Relaxed surfaces of YInSe3 (Cmc21)

Miller indices refer to the conventional cell with roughly a = 4.1 Å, b = 20.6 Å, c = 6.8 Å. A slab's termination, or an adsorbate's site, needn't be the most stable one. Unless it was free, the lattice is the bulk crystal's, which may come from another functional.

A (010) slab (6 In, 18 Se and 6 Y atoms), relaxed in r2SCAN+rVV10 with the first 10 atoms held:
30
Lattice="4.167 0 0 0 6.7925 0 0 0 44.0489" pbc="T T F"
Se 2.084 5.105 18.015
Se 0 2.015 18.911
In 0 6.256 19.139
Y 2.084 3.315 20.298
Se 0 4.943 21.499
Se 2.084 1.547 22.55
Y 0 6.711 23.751
In 2.084 2.86 24.91
Se 2.084 5.412 25.138
Se 0 1.709 26.034
Se 0 5.144 7.708
Se 2.084 1.99 8.588
In 2.084 6.26 8.818
Y 0 3.303 9.941
Se 2.084 4.945 11.137
Se 0 1.56 12.222
Y 2.084 6.704 13.4
In 0 2.854 14.56
Se 0 5.383 14.746
Se 2.084 1.729 15.654
Se 0 5.126 28.395
Se 2.084 1.987 29.303
In 2.084 6.251 29.489
Y 0 3.308 30.649
Se 2.084 4.956 31.827
Se 0 1.549 32.912
Y 2.084 6.699 34.108
In 0 2.863 35.23
Se 0 5.387 35.461
Se 2.084 1.748 36.34
